Relaxed structures from a DFT study of the aqueous cleavage of the Si-O bond of Si(OSiH3)F2-OSiH3 (a cluster model of SiO2) by H3PO4; 3 further explicit waters

They can include metastable forms and fragments. Learned potentials proposed many of the starting structures.

The reactants' complex (2 F, 15 H, 9 O, 1 P and 3 Si atoms, singlet), relaxed in B3LYP-D4 in a continuum of water:
30
pbc="F F F"
F 3.055 -1.083 -0.696
Si 2.394 -0.243 -1.9
F 3.553 -0.248 -3.004
O 2.181 1.276 -1.478
Si 1.71 2.415 -0.366
O 1.167 -1.025 -2.541
Si -0.302 -1.786 -2.402
O 1.662 -1.883 1.614
P 0.369 -0.992 1.434
O 0.415 -0.014 2.658
O -0.772 -2.033 1.677
O 0.298 -0.292 0.122
O -2.08 1.064 0.023
O -3.115 -1.271 0.953
O -1.262 1.941 2.482
H 2.077 1.981 0.997
H 0.262 2.667 -0.485
H 2.456 3.647 -0.712
H -0.266 -2.788 -1.319
H -1.379 -0.798 -2.201
H -0.508 -2.474 -3.699
H 2.365 -1.682 0.967
H -0.233 0.779 2.608
H -1.717 -1.745 1.39
H -1.198 0.652 -0.144
H -2.301 1.579 -0.767
H -2.912 -0.403 0.523
H -3.465 -1.836 0.246
H -1.641 1.795 1.581
H -0.813 2.8 2.437

The products' complex (2 F, 15 H, 9 O, 1 P and 3 Si atoms, singlet), relaxed in B3LYP-D4 in a continuum of water:
30
pbc="F F F"
F 2.913 2.731 0.658
Si 2.048 1.5 0.143
F 3.096 0.529 -0.559
O 0.964 1.984 -0.911
Si -0.607 2.239 -1.396
O 0.751 -1.812 -1.38
Si 0.865 -1.396 -2.975
O 0.94 -1.493 2.368
P 0.21 -0.222 1.806
O -0.524 -0.49 0.518
O -0.573 0.398 2.929
O 1.433 0.78 1.451
O -2.85 1.281 2.51
O 2.427 -2.654 0.585
O -3.154 -0.006 0.373
H -1.437 2.537 -0.211
H -0.58 3.397 -2.316
H -1.096 1.037 -2.1
H -0.46 -1.469 -3.643
H 1.406 -0.025 -3.148
H 1.79 -2.376 -3.588
H 1.53 -1.986 1.698
H 0.199 -1.289 -0.732
H -1.857 0.952 2.722
H -2.821 2.236 2.325
H -3.091 0.786 1.617
H 2.431 -3.621 0.651
H 1.909 -2.445 -0.231
H -2.199 -0.283 0.337
H -3.664 -0.822 0.498

An intermediate (2 F, 15 H, 9 O, 1 P and 3 Si atoms, singlet), relaxed in B3LYP-D4 in a continuum of water:
30
pbc="F F F"
F 1.424 -0.993 -2.002
Si 0.181 0.009 -1.672
F -0.38 -0.206 -3.28
O 0.317 1.654 -1.935
Si -0.072 2.588 -3.263
O -1.235 -0.665 -1.081
Si -2.569 -1.218 -1.932
O 2.359 0.982 1.801
P 0.989 1.232 1.082
O -0.162 1.226 2.043
O 1.21 2.629 0.384
O 0.824 0.182 -0.033
O -1.522 -0.864 1.555
O 2.228 -1.087 3.427
O 0.142 -2.597 2.364
H 0.767 2.227 -4.427
H -1.507 2.461 -3.595
H 0.222 3.981 -2.852
H -3.513 -1.677 -0.887
H -2.208 -2.355 -2.805
H -3.187 -0.125 -2.713
H 2.346 0.216 2.456
H -1.062 0.015 1.84
H 0.931 2.559 -0.567
H -0.888 -1.614 1.895
H -1.441 -0.853 0.553
H 3.062 -1.586 3.467
H 2.044 -0.828 4.345
H -0.191 -3.19 3.056
H 0.89 -2.1 2.775

An intermediate (2 F, 15 H, 9 O, 1 P and 3 Si atoms, singlet), relaxed in B3LYP-D4 in a continuum of water:
30
pbc="F F F"
F 2.487 0.882 0.496
Si 1.001 0.721 -0.292
F 0.647 2.274 -0.009
O 1.665 0.166 -1.675
Si 3.149 -0.285 -2.264
O -0.636 0.643 -1.229
Si -0.875 -0.127 -2.728
O 0.411 -1.059 3.204
P -0.51 -0.579 2.04
O -1.295 0.656 2.315
O -1.378 -1.845 1.749
O 0.438 -0.389 0.799
O -2.687 1.307 0.112
O -3.286 -1.423 0.058
O 2.727 0.061 3.149
H 2.915 -0.797 -3.632
H 3.729 -1.349 -1.413
H 4.054 0.886 -2.305
H -2.338 -0.049 -2.928
H -0.17 0.612 -3.791
H -0.435 -1.532 -2.642
H 1.33 -0.605 3.241
H -2.308 1.246 1.027
H -2.155 -1.699 1.099
H -1.481 0.976 -0.732
H -3.068 2.193 0.008
H -3.325 -0.444 -0.011
H -4.161 -1.697 0.375
H 2.799 0.829 3.738
H 2.758 0.428 2.242
